Relaxed point defects in YAl3N4 (Cm)

Each is one defect in a periodic cell, named by the atoms that it adds and removes. Nearby atoms may have rearranged, and its site needn't be the most stable one. Unless it was free, the lattice is the bulk crystal's, which may come from another functional.

One interstitial Zn atom (Al24N32Y8Zn, net moment 2 μB), relaxed in r2SCAN with the lattice free:
65
Lattice="2.7379 -6.5189 -5.0016 -2.7384 -6.5187 5.0016 -1.3208 0.0001 -20.1512" pbc="T T T"
N 0.109 -6.555 -21.634
N 0.11 -3.259 -21.634
N -1.499 -11.426 -18.837
N -1.248 -8.131 -18.82
N -1.247 -1.683 -18.82
N -1.019 -4.907 -18.739
N 1.632 -6.58 -18.562
Al 0.467 -8.185 -18.074
Al 0.645 -4.907 -18.001
N -2.559 -6.519 -16.789
N -2.559 -3.294 -16.789
N -0.043 -8.177 -16.179
N 0.038 -4.907 -16.094
Al -0.987 -6.543 -15.743
Al -0.986 -3.271 -15.743
Al -0.971 -9.78 -15.607
N -1.652 -6.446 -13.844
N -1.652 -3.368 -13.844
N -1.106 -9.753 -13.561
Zn -0.274 -4.907 -13.606
Al -2.271 -8.147 -13.073
Al -2.624 -4.907 -13.034
Al 1.605 -6.556 -12.201
N 0.956 -8.203 -11.571
N 1.132 -4.907 -11.42
N -2.781 -8.156 -11.178
N -2.825 -4.907 -11.145
Al -3.709 -6.552 -10.606
Y -0.762 -8.175 -10.168
Y -0.72 -4.907 -10.204
Y -0.762 -1.639 -10.168
Y -0.641 -11.426 -10.072
N -0.272 -9.745 -8.806
N -0.484 -6.532 -8.802
N -0.484 -3.282 -8.802
Al 1.231 -6.529 -7.969
Al -1.981 -6.548 -7.645
Al -1.98 -3.265 -7.645
Al -1.133 -9.776 -7.2
N -1.818 -4.907 -6.657
N -1.782 -8.129 -6.569
N 0.57 -9.673 -6.201
N 0.735 -6.506 -6.098
N 0.735 -3.308 -6.098
Al -0.169 -4.907 -5.615
Al -0.184 -8.029 -5.496
Al -0.184 -1.784 -5.496
Al -0.008 -11.426 -5.332
N -3.01 -6.587 -3.804
N -0.402 -8.18 -3.532
N -0.463 -4.907 -3.511
N -0.402 -1.634 -3.532
N -0.488 -11.426 -3.442
Al -1.507 -9.803 -2.968
Al -1.34 -6.574 -3.019
Al -1.34 -3.24 -3.019
Al 1.355 -8.163 -2.541
Al 1.225 -4.907 -2.494
N -2.168 -6.659 -1.199
Y -0.005 -9.78 -0.023
Y -0.199 -6.473 0.014
Y -0.199 -3.34 0.014
Y -0.004 -0.034 -0.023
Al -1.336 -4.907 2.405
Al -1.383 -8.169 2.461
